Relaxed structures: F-43m ZnTe(110) on P63mc BeO(11-20)

3 cells of ZnTe(110) on 4 of BeO(11-20), with [1-10] along [0001]; the film is strained by +2.0% and +1.5% in the plane and −1.1% along its normal. The learned potential PET-MAD placed the film on the substrate, for up to three pairs of terminations. DFT then relaxed up to 6 Å on each side of the interface, with the rest of the substrate held and the rest of the film rigid, and the same atoms of each slab alone.

The interface (96 Be, 96 O, 27 Te and 27 Zn atoms), relaxed in r2SCAN+rVV10:
246
Lattice="4.3662 0 0 0 18.6278 0 0 0 48" pbc="T T F"
O 2.756 0.756 6.534
O 0.573 3.904 6.534
O 2.756 5.413 6.534
O 0.573 8.561 6.534
O 2.756 10.07 6.534
O 0.573 13.218 6.534
O 2.756 14.727 6.534
O 0.573 17.875 6.534
Be 4.259 0.61 6.715
Be 2.075 4.052 6.715
Be 4.259 5.266 6.715
Be 2.075 8.709 6.715
Be 4.259 9.924 6.715
Be 2.075 13.366 6.715
Be 4.259 14.58 6.715
Be 2.075 18.023 6.715
O 0.538 1.551 7.83
Be 2.186 1.57 7.798
Be 0.002 3.09 7.797
O 2.72 3.108 7.829
O 0.538 6.208 7.83
Be 2.186 6.227 7.798
Be 0.002 7.746 7.797
O 2.72 7.766 7.829
O 0.538 10.865 7.83
Be 2.186 10.884 7.798
Be 0.002 12.403 7.797
O 2.72 12.422 7.829
O 0.538 15.522 7.83
Be 2.186 15.541 7.798
Be 0.002 17.06 7.797
O 2.72 17.079 7.829
O 2.716 0.781 9.187
Be 4.362 0.772 9.203
O 0.533 3.877 9.187
Be 2.179 3.886 9.203
O 2.716 5.438 9.187
Be 4.362 5.429 9.203
O 0.533 8.534 9.187
Be 2.179 8.543 9.203
O 2.716 10.095 9.187
Be 4.362 10.086 9.203
O 0.533 13.19 9.187
Be 2.179 13.2 9.203
Be 4.362 14.743 9.203
O 2.716 14.752 9.187
O 0.533 17.848 9.187
Be 2.179 17.857 9.203
O 0.533 1.552 10.525
Be 2.183 1.552 10.525
Be 0 3.105 10.525
O 2.716 3.105 10.525
O 0.533 6.209 10.525
Be 2.183 6.209 10.525
Be 0 7.762 10.525
O 2.716 7.762 10.525
O 0.533 10.866 10.525
Be 2.183 10.866 10.525
Be 0 12.418 10.525
O 2.716 12.418 10.525
O 0.533 15.523 10.525
Be 2.183 15.523 10.525
Be 0 17.076 10.525
O 2.716 17.076 10.525
Be 0 0.776 11.869
O 2.716 0.776 11.869
O 0.533 3.881 11.869
Be 2.183 3.881 11.869
Be 0 5.433 11.869
O 2.716 5.433 11.869
O 0.533 8.538 11.869
Be 2.183 8.538 11.869
Be 0 10.09 11.869
O 2.716 10.09 11.869
O 0.533 13.195 11.869
Be 2.183 13.195 11.869
Be 0 14.747 11.869
O 2.716 14.747 11.869
O 0.533 17.852 11.869
Be 2.183 17.852 11.869
O 0.533 1.552 13.213
Be 2.183 1.552 13.213
Be 0 3.105 13.213
O 2.716 3.105 13.213
O 0.533 6.209 13.213
Be 2.183 6.209 13.213
Be 0 7.762 13.213
O 2.716 7.762 13.213
O 0.533 10.866 13.213
Be 2.183 10.866 13.213
Be 0 12.418 13.213
O 2.716 12.418 13.213
O 0.533 15.523 13.213
Be 2.183 15.523 13.213
Be 0 17.076 13.213
O 2.716 17.076 13.213
Be 0 0.776 14.558
O 2.716 0.776 14.558
O 0.533 3.881 14.558
Be 2.183 3.881 14.558
Be 0 5.433 14.558
O 2.716 5.433 14.558
O 0.533 8.538 14.558
Be 2.183 8.538 14.558
Be 0 10.09 14.558
O 2.716 10.09 14.558
O 0.533 13.195 14.558
Be 2.183 13.195 14.558
Be 0 14.747 14.558
O 2.716 14.747 14.558
O 0.533 17.852 14.558
Be 2.183 17.852 14.558
O 0.533 1.552 15.902
Be 2.183 1.552 15.902
Be 0 3.105 15.902
O 2.716 3.105 15.902
O 0.533 6.209 15.902
Be 2.183 6.209 15.902
Be 0 7.762 15.902
O 2.716 7.762 15.902
O 0.533 10.866 15.902
Be 2.183 10.866 15.902
Be 0 12.418 15.902
O 2.716 12.418 15.902
O 0.533 15.523 15.902
Be 2.183 15.523 15.902
Be 0 17.076 15.902
O 2.716 17.076 15.902
O 0.533 3.88 17.245
Be 2.183 3.875 17.248
Be 0 5.43 17.245
O 2.717 5.428 17.241
O 0.535 8.541 17.239
Be 2.183 8.538 17.238
Be 0.001 10.091 17.245
O 2.719 10.09 17.241
O 0.535 13.198 17.244
Be 2.184 13.198 17.244
O 2.717 14.749 17.249
O 0.533 17.851 17.249
O 2.716 0.775 17.251
Be 4.365 0.777 17.252
Be 0.001 14.752 17.251
Be 2.183 17.851 17.253
O 0.528 1.545 18.594
Be 2.179 1.551 18.589
O 2.713 3.106 18.588
Be 4.362 3.099 18.573
O 0.532 6.205 18.584
Be 2.182 6.209 18.564
O 2.716 7.764 18.565
Be 4.364 7.757 18.56
O 0.534 10.864 18.587
Be 2.184 10.871 18.564
Be 0 12.418 18.567
O 2.718 12.425 18.58
O 0.532 15.518 18.595
Be 2.182 15.528 18.583
O 2.714 17.082 18.599
Be 4.364 17.076 18.581
O 0.532 3.882 19.946
O 2.716 5.434 19.94
O 0.541 8.535 19.933
Be 2.19 8.548 19.949
O 2.722 10.086 19.933
O 0.54 13.189 19.95
O 2.713 0.782 19.974
Be 4.365 0.766 19.998
Be 2.182 3.893 19.98
Be 0 5.416 19.979
Be 0.005 10.069 19.977
Be 2.191 13.206 19.976
Be 0.004 14.731 19.992
O 2.719 14.745 19.962
O 0.533 17.849 19.964
Be 2.185 17.869 20.004
Be 4.262 7.597 21.048
Be 2.078 1.717 21.128
Be 4.248 2.948 21.067
Be 2.075 6.372 21.055
Be 2.076 11.01 21.055
Be 4.264 12.242 21.054
Be 2.077 15.672 21.104
Be 4.252 16.904 21.074
O 0.56 1.59 21.25
O 2.748 3.102 21.244
O 0.57 6.232 21.248
O 2.76 7.735 21.187
O 2.761 12.367 21.217
O 0.574 10.879 21.254
O 0.567 15.543 21.257
O 2.751 17.044 21.265
Te 2.491 0.962 24.173
Te 2.435 13.583 24.198
Te 2.414 7.303 24.349
Zn 0.253 12.336 24.853
Zn 0.308 18.398 24.869
Zn 0.233 6.073 24.955
Zn 2.456 2.454 26.355
Zn 2.444 14.918 26.443
Te 0.268 3.985 26.481
Zn 2.439 8.773 26.498
Te 0.256 10.311 26.491
Te 0.266 16.44 26.543
Te 2.446 0.968 28.589
Zn 0.269 5.615 28.606
Te 2.451 7.163 28.62
Zn 0.265 11.863 28.639
Te 2.449 13.383 28.619
Zn 0.263 18.069 28.638
Zn 2.45 2.53 30.742
Te 0.266 4.058 30.742
Zn 2.45 8.739 30.742
Te 0.266 10.267 30.742
Zn 2.45 14.948 30.742
Te 0.266 16.476 30.742
Te 2.449 0.953 32.87
Zn 0.266 5.634 32.87
Te 2.449 7.162 32.87
Zn 0.266 11.843 32.87
Te 2.449 13.371 32.87
Zn 0.266 18.053 32.87
Zn 2.45 2.53 34.997
Te 0.266 4.058 34.997
Zn 2.45 8.739 34.997
Te 0.266 10.267 34.997
Zn 2.45 14.948 34.997
Te 0.266 16.476 34.997
Te 2.448 0.967 37.134
Zn 0.266 5.645 37.1
Te 2.448 7.176 37.134
Zn 0.266 11.855 37.1
Te 2.448 13.386 37.134
Zn 0.266 18.064 37.1
Te 0.262 4.051 39.226
Te 0.262 10.261 39.226
Te 0.262 16.47 39.226
Zn 2.447 2.521 39.31
Zn 2.447 8.731 39.31
Zn 2.447 14.94 39.31
Zn 0.26 6.1 40.813
Zn 0.26 12.309 40.813
Zn 0.26 18.518 40.813
Te 2.444 1.096 41.524
Te 2.444 7.305 41.524
Te 2.444 13.515 41.524

The strained slab of F-43m ZnTe(110) alone (27 Te and 27 Zn atoms), relaxed in r2SCAN+rVV10:
54
Lattice="4.3662 0 0 0 18.6278 0 0 0 30.72" pbc="T T F"
Te 2.449 1.091 6.707
Te 2.449 7.301 6.706
Te 2.447 13.509 6.707
Zn 0.264 6.098 7.417
Zn 0.263 12.305 7.418
Zn 0.265 18.516 7.417
Zn 2.452 2.518 8.921
Zn 2.45 8.726 8.922
Zn 2.454 14.934 8.922
Te 0.267 4.048 9.003
Te 0.265 10.255 9.005
Te 0.27 16.465 9.003
Te 2.454 0.962 11.095
Zn 0.27 5.641 11.131
Te 2.452 7.173 11.097
Zn 0.27 11.85 11.131
Te 2.452 13.381 11.097
Zn 0.272 18.059 11.131
Zn 2.454 2.524 13.233
Te 0.27 4.052 13.232
Zn 2.454 8.733 13.233
Te 0.27 10.261 13.232
Zn 2.454 14.942 13.233
Te 0.27 16.47 13.232
Te 2.453 0.947 15.36
Zn 0.271 5.628 15.36
Te 2.453 7.156 15.36
Zn 0.271 11.838 15.36
Te 2.453 13.366 15.36
Zn 0.271 18.047 15.36
Zn 2.454 2.524 17.487
Te 0.27 4.052 17.487
Zn 2.454 8.733 17.487
Te 0.27 10.261 17.487
Zn 2.454 14.942 17.487
Te 0.27 16.47 17.487
Te 2.453 0.962 19.624
Zn 0.271 5.64 19.59
Te 2.453 7.171 19.624
Zn 0.271 11.849 19.59
Te 2.453 13.38 19.624
Zn 0.271 18.058 19.59
Te 0.266 4.045 21.716
Te 0.266 10.255 21.716
Te 0.266 16.464 21.716
Zn 2.451 2.516 21.8
Zn 2.451 8.725 21.8
Zn 2.451 14.934 21.8
Zn 0.264 6.094 23.304
Zn 0.264 12.303 23.304
Zn 0.264 18.512 23.304
Te 2.449 1.09 24.014
Te 2.449 7.3 24.014
Te 2.449 13.509 24.014
